Relaxed structures from a DFT study of the etch step (*O)2SiF2 + HCl(g) + H2O(g) → (*O)SiClF2 + *OH + H2O(g) (HCl breaking the Si-O back bond, with H2O as the proton's relay; once the site has reacted with 1 HF) on α-cristobalite SiO2(101) with 4.9 single silanols per nm²

They can include metastable forms and reference structures, such as a clean host or a free molecule. Learned potentials proposed many of the starting structures, and made any amorphous part.

A slab (ClF2H17O63Si32), relaxed in r2SCAN+rVV10 with the first 40 atoms held:
115
Lattice="12.8567 0 0 -2.0524 12.6918 0 0 0 25" pbc="T T F"
H 7.08 2.814 6
H 3.353 5.987 6
H -0.375 9.16 6
H 8.755 12.333 6
H 1.73 0.184 6.474
H 10.859 3.357 6.474
H 7.132 6.53 6.474
H 3.405 9.703 6.474
O 5.86 1.102 7.332
O 2.133 4.275 7.332
O 11.262 7.448 7.332
O 7.535 10.621 7.332
Si 6.589 2.542 7.355
Si 2.862 5.715 7.355
Si -0.866 8.888 7.355
Si 8.264 12.061 7.355
Si 2.254 0.295 7.843
O 9.267 0.518 7.774
Si 11.383 3.467 7.843
O 5.539 3.691 7.774
Si 7.656 6.64 7.843
O 1.812 6.864 7.774
Si 3.929 9.813 7.843
O 10.941 10.037 7.774
O 0 2.816 7.898
O 9.129 5.989 7.898
O 5.402 9.162 7.898
O 1.675 12.335 7.898
Si 5.232 0.017 8.345
O 2.383 1.84 8.29
Si 1.505 3.19 8.345
O 11.512 5.013 8.29
Si 10.634 6.363 8.345
O 7.785 8.186 8.29
Si 6.907 9.536 8.345
O 4.058 11.358 8.29
O 7.806 2.577 8.414
O 4.078 5.75 8.414
O 0.351 8.923 8.414
O 9.481 12.096 8.414
Si 10.776 11.237 8.849
Si 9.105 1.719 8.85
O 10.407 2.672 8.867
Si 5.378 4.892 8.852
O 6.678 5.849 8.859
Si 1.65 8.064 8.854
O 2.952 9.021 8.862
O -0.776 12.19 8.862
O 1.542 3.871 9.805
O 10.666 7.051 9.803
O 6.946 10.155 9.829
O 5.253 0.602 9.852
O 5.209 4.301 10.343
O 10.532 10.674 10.341
O 8.925 1.13 10.362
O 1.459 7.495 10.354
H 5.468 12.041 10.935
O 0.132 2.219 11.229
O 9.079 5.534 11.203
Si 9.96 6.888 11.237
Si 4.511 0.442 11.286
Si 0.882 3.652 11.255
O 5.401 8.614 11.348
Si 6.221 10 11.265
O 1.596 11.755 11.27
O 5.194 11.255 11.426
O 3.555 1.726 11.525
O -0.16 4.846 11.572
O 9 8.141 11.556
Si 9.49 1.525 11.838
Si 5.685 4.558 11.872
Si 1.913 7.724 11.893
Si 11.029 10.896 11.864
O 9.632 3.118 12.014
O 10.923 0.857 12.121
O 7.164 3.96 12.134
O -0.395 10.186 12.059
O 5.778 6.138 12.18
O 3.375 7.108 12.161
O -1.63 12.464 12.198
Si 8.7 4.411 12.306
O 2.007 9.297 12.256
Si 12.489 1.168 12.361
O 2.036 3.698 12.388
O 11.11 6.824 12.373
Si 4.921 7.488 12.422
O 7.37 10.057 12.4
Si 1.127 10.648 12.353
O 5.568 0.452 12.511
H 4.116 12.381 12.512
Si 3.354 2.812 12.715
Si -0.423 5.959 12.722
Si 8.699 9.205 12.744
O 4.635 3.789 12.831
O 0.843 6.957 12.839
O 8.431 0.927 12.905
O 9.955 10.219 12.866
O -0.117 1.815 13.832
O 8.975 4.982 13.803
O 1.293 11.343 13.815
O 5.106 8.036 13.932
O 2.995 2.061 14.114
H 9.896 4.967 14.103
O -0.801 5.226 14.128
O 8.355 8.434 14.132
H 0.795 1.778 14.156
H 6.005 8.204 14.238
H -0.361 4.396 14.339
H 8.774 7.586 14.308
H 3.545 1.308 14.357
Si 8.048 0.875 14.456
H 1.338 10.769 14.581
F 6.943 1.931 14.802
Cl 5.35 11.73 14.967
F 9.312 1.236 15.319

A slab (ClF2H17O63Si32), relaxed in r2SCAN+rVV10 with the first 40 atoms held:
115
Lattice="12.8567 0 0 -2.0524 12.6918 0 0 0 25" pbc="T T F"
H 7.08 2.814 6
H 3.353 5.987 6
H -0.375 9.16 6
H 8.755 12.333 6
H 1.73 0.184 6.474
H 10.859 3.357 6.474
H 7.132 6.53 6.474
H 3.405 9.703 6.474
O 5.86 1.102 7.332
O 2.133 4.275 7.332
O 11.262 7.448 7.332
O 7.535 10.621 7.332
Si 6.589 2.542 7.355
Si 2.862 5.715 7.355
Si -0.866 8.888 7.355
Si 8.264 12.061 7.355
Si 2.254 0.295 7.843
O 9.267 0.518 7.774
Si 11.383 3.467 7.843
O 5.539 3.691 7.774
Si 7.656 6.64 7.843
O 1.812 6.864 7.774
Si 3.929 9.813 7.843
O 10.941 10.037 7.774
O 0 2.816 7.898
O 9.129 5.989 7.898
O 5.402 9.162 7.898
O 1.675 12.335 7.898
Si 5.232 0.017 8.345
O 2.383 1.84 8.29
Si 1.505 3.19 8.345
O 11.512 5.013 8.29
Si 10.634 6.363 8.345
O 7.785 8.186 8.29
Si 6.907 9.536 8.345
O 4.058 11.358 8.29
O 7.806 2.577 8.414
O 4.078 5.75 8.414
O 0.351 8.923 8.414
O 9.481 12.096 8.414
Si 10.777 11.237 8.849
Si 9.102 1.718 8.851
O 10.408 2.669 8.869
Si 5.378 4.892 8.853
O 6.678 5.849 8.86
Si 1.65 8.064 8.854
O 2.952 9.022 8.862
O -0.775 12.19 8.863
O 1.553 3.89 9.797
O 10.653 7.042 9.808
O 6.945 10.157 9.827
O 5.267 0.601 9.852
O 5.209 4.298 10.343
O 10.541 10.669 10.339
O 8.898 1.128 10.361
O 1.458 7.496 10.353
H 5.407 11.998 10.899
O 0.211 2.191 11.203
Si 0.908 3.649 11.249
O 9.125 5.468 11.216
Si 9.963 6.851 11.249
Si 4.531 0.456 11.29
Si 6.227 9.989 11.264
O 1.657 11.746 11.299
O 5.435 8.588 11.355
O 5.179 11.225 11.432
O 3.536 1.719 11.498
O -0.162 4.814 11.578
O 8.982 8.086 11.587
Si 9.519 1.461 11.827
Si 5.691 4.539 11.873
Si 1.926 7.708 11.891
Si 11.057 10.872 11.859
O 10.985 0.832 11.994
O -0.36 10.17 12.037
O 9.61 3.043 12.089
O 7.168 3.937 12.13
O 3.39 7.086 12.138
O 5.789 6.115 12.196
O -1.587 12.436 12.21
Si 12.532 1.145 12.319
Si 8.705 4.366 12.33
O 2.029 9.277 12.272
O 2.057 3.713 12.385
O 11.128 6.81 12.372
Si 4.932 7.467 12.422
O 7.391 10.063 12.388
Si 1.157 10.633 12.36
O 5.575 0.567 12.52
H 4.155 12.535 12.619
Si 3.357 2.797 12.702
Si -0.412 5.939 12.722
Si 8.707 9.191 12.747
O 4.647 3.761 12.831
O 0.86 6.931 12.833
O 8.579 0.733 12.937
O 9.987 10.177 12.851
O -0.144 1.808 13.794
O 8.963 4.972 13.815
O 1.303 11.329 13.826
O 5.091 8.017 13.934
O 2.988 2.031 14.092
H 9.879 4.954 14.13
O -0.785 5.211 14.133
H 0.753 1.764 14.156
H 5.982 8.215 14.247
O 8.346 8.454 14.151
H 3.501 1.241 14.297
H -0.361 4.368 14.326
H 8.748 7.599 14.335
Si 8.738 0.142 14.418
H 1.241 10.761 14.597
F 8.086 12.15 14.608
Cl 5.241 11.494 14.826
F 8.653 1.314 15.46

A slab (ClF2H17O63Si32), relaxed in r2SCAN+rVV10 with the first 40 atoms held:
115
Lattice="12.8567 0 0 -2.0524 12.6918 0 0 0 25" pbc="T T F"
H 7.08 2.814 6
H 3.353 5.987 6
H -0.375 9.16 6
H 8.755 12.333 6
H 1.73 0.184 6.474
H 10.859 3.357 6.474
H 7.132 6.53 6.474
H 3.405 9.703 6.474
O 5.86 1.102 7.332
O 2.133 4.275 7.332
O 11.262 7.448 7.332
O 7.535 10.621 7.332
Si 6.589 2.542 7.355
Si 2.862 5.715 7.355
Si -0.866 8.888 7.355
Si 8.264 12.061 7.355
Si 2.254 0.294 7.843
O 9.266 0.518 7.774
Si 11.383 3.467 7.843
O 5.539 3.691 7.774
Si 7.656 6.64 7.843
O 1.812 6.864 7.774
Si 3.929 9.813 7.843
O 10.942 10.037 7.774
O 0 2.816 7.898
O 9.129 5.989 7.898
O 5.402 9.162 7.898
O 1.675 12.335 7.898
Si 5.232 0.017 8.345
O 2.383 1.84 8.29
Si 1.505 3.19 8.345
O 11.512 5.013 8.29
Si 10.634 6.363 8.345
O 7.785 8.186 8.29
Si 6.907 9.536 8.345
O 4.058 11.358 8.29
O 7.806 2.577 8.414
O 4.078 5.75 8.414
O 0.351 8.923 8.414
O 9.48 12.096 8.414
Si 9.106 1.719 8.85
Si 10.776 11.237 8.849
O 10.408 2.672 8.868
Si 5.378 4.892 8.853
O 6.678 5.849 8.86
Si 1.65 8.065 8.854
O 2.952 9.021 8.863
O -0.776 12.19 8.862
O 1.545 3.874 9.805
O 10.659 7.048 9.805
O 6.942 10.156 9.83
O 5.259 0.598 9.854
O 5.209 4.299 10.344
O 10.533 10.672 10.34
O 8.923 1.131 10.359
O 1.456 7.495 10.353
H 5.428 12.022 10.956
O 0.155 2.209 11.227
O 9.098 5.504 11.207
Si 9.959 6.872 11.241
Si 4.509 0.438 11.283
Si 0.891 3.65 11.256
O 5.419 8.592 11.346
Si 6.219 9.99 11.266
O 1.601 11.747 11.265
O 5.171 11.224 11.437
O 3.546 1.721 11.507
O -0.156 4.837 11.578
O 8.99 8.118 11.567
Si 9.501 1.498 11.835
Si 5.687 4.546 11.874
Si 1.918 7.719 11.891
Si 11.036 10.886 11.862
O 10.945 0.843 12.089
O 9.623 3.087 12.054
O 7.166 3.95 12.136
O -0.387 10.175 12.051
O 5.777 6.122 12.194
O 3.379 7.097 12.15
O -1.613 12.452 12.201
Si 8.702 4.394 12.319
O 2.016 9.291 12.259
Si 1.133 10.64 12.349
Si 12.504 1.157 12.353
O 2.046 3.699 12.389
O 11.115 6.819 12.372
Si 4.923 7.477 12.423
O 7.372 10.058 12.399
O 5.551 0.468 12.52
H 4.072 12.38 12.578
Si 3.355 2.797 12.708
Si -0.419 5.956 12.723
Si 8.698 9.198 12.744
O 4.642 3.767 12.832
O 0.848 6.952 12.838
O 8.47 0.841 12.893
O 9.96 10.205 12.859
O -0.122 1.805 13.826
O 8.974 4.989 13.807
O 1.294 11.337 13.812
O 5.092 8.029 13.931
O 2.997 2.032 14.101
H 9.895 4.98 14.106
O -0.798 5.228 14.132
O 8.348 8.44 14.139
H 0.786 1.765 14.161
H 5.984 8.225 14.241
H 3.51 1.241 14.304
H 8.762 7.591 14.32
Si 8.153 0.538 14.426
H -0.35 4.405 14.351
F 5.225 11.926 14.51
H 1.438 10.763 14.566
F 9.483 0.257 15.212
Cl 7.177 2.056 15.308

A slab (ClF2H17O63Si32), relaxed in r2SCAN+rVV10 with the first 40 atoms held:
115
Lattice="12.8567 0 0 -2.0524 12.6918 0 0 0 25" pbc="T T F"
H 7.08 2.814 6
H 3.353 5.987 6
H -0.375 9.16 6
H 8.755 12.333 6
H 1.73 0.184 6.474
H 10.859 3.357 6.474
H 7.132 6.53 6.474
H 3.405 9.703 6.474
O 5.86 1.102 7.332
O 2.133 4.275 7.332
O 11.262 7.448 7.332
O 7.535 10.621 7.332
Si 6.589 2.542 7.355
Si 2.862 5.715 7.355
Si -0.866 8.888 7.355
Si 8.264 12.061 7.355
Si 2.254 0.295 7.843
O 9.267 0.518 7.774
Si 11.383 3.467 7.843
O 5.539 3.691 7.774
Si 7.656 6.64 7.843
O 1.812 6.864 7.774
Si 3.929 9.813 7.843
O 10.941 10.037 7.774
O 0 2.816 7.898
O 9.129 5.989 7.898
O 5.402 9.162 7.898
O 1.675 12.335 7.898
Si 5.232 0.017 8.345
O 2.383 1.84 8.29
Si 1.505 3.19 8.345
O 11.512 5.013 8.29
Si 10.634 6.363 8.345
O 7.785 8.186 8.29
Si 6.907 9.536 8.345
O 4.058 11.358 8.29
O 7.806 2.577 8.414
O 4.078 5.75 8.414
O 0.351 8.923 8.414
O 9.481 12.096 8.414
Si 9.109 1.724 8.842
Si 5.372 4.891 8.849
Si 1.651 8.063 8.849
Si 10.777 11.238 8.846
O 10.41 2.678 8.867
O 6.682 5.837 8.866
O 2.95 9.023 8.863
O -0.772 12.188 8.865
O 1.531 3.898 9.787
O 10.664 6.979 9.837
O 6.95 10.143 9.834
O 5.256 0.594 9.877
O 8.942 1.157 10.345
O 5.129 4.292 10.328
O 1.463 7.46 10.332
O 10.545 10.667 10.335
O 0.289 2.115 11.201
Si 0.912 3.609 11.237
Si 4.579 0.41 11.332
O 9.244 5.316 11.284
Si 10.036 6.733 11.301
O 5.61 8.38 11.269
Si 6.266 9.858 11.274
O 1.783 11.676 11.389
O 3.522 1.606 11.607
O -0.2 4.712 11.616
O 9.022 7.943 11.641
O 5.1 10.927 11.579
Si 9.541 1.323 11.833
Si 5.693 4.436 11.837
Si -1.749 10.82 11.842
H 5.404 11.821 11.793
O 7.167 3.785 11.917
Si 1.983 7.621 11.857
O -0.299 10.121 11.948
O 11.039 0.766 12.002
O 3.46 7.002 12.036
O -1.541 12.373 12.25
Si 12.585 1.09 12.325
O 9.535 2.864 12.312
O 2.106 3.734 12.314
Si 8.664 4.23 12.329
O 5.832 5.975 12.278
O 2.085 9.178 12.27
O 11.203 6.734 12.42
Si 4.997 7.36 12.375
O 7.461 9.971 12.379
Si 1.211 10.524 12.37
O 5.699 0.544 12.532
Si 3.33 2.773 12.726
O 8.595 0.355 12.755
O 4.701 3.623 12.832
Si -0.34 5.85 12.775
O 0.942 6.834 12.806
Si 8.774 9.096 12.753
O 10.055 10.089 12.832
H 7.005 12.38 13.273
O -0.117 1.784 13.789
O 8.759 4.961 13.781
O 5.097 7.986 13.863
O 1.287 11.15 13.866
Si 6.117 0.474 14.07
H 0.792 1.841 14.126
O 2.838 2.15 14.145
O -0.512 5.156 14.225
H 5.976 8.184 14.205
O 8.436 8.415 14.191
H -0.528 4.194 14.255
H 8.844 7.563 14.377
F 4.824 11.847 14.445
H 3.368 1.47 14.576
H 8.679 4.417 14.567
H 1.345 10.549 14.61
Cl 7.1 2.086 14.795
F 4.819 0.454 14.987
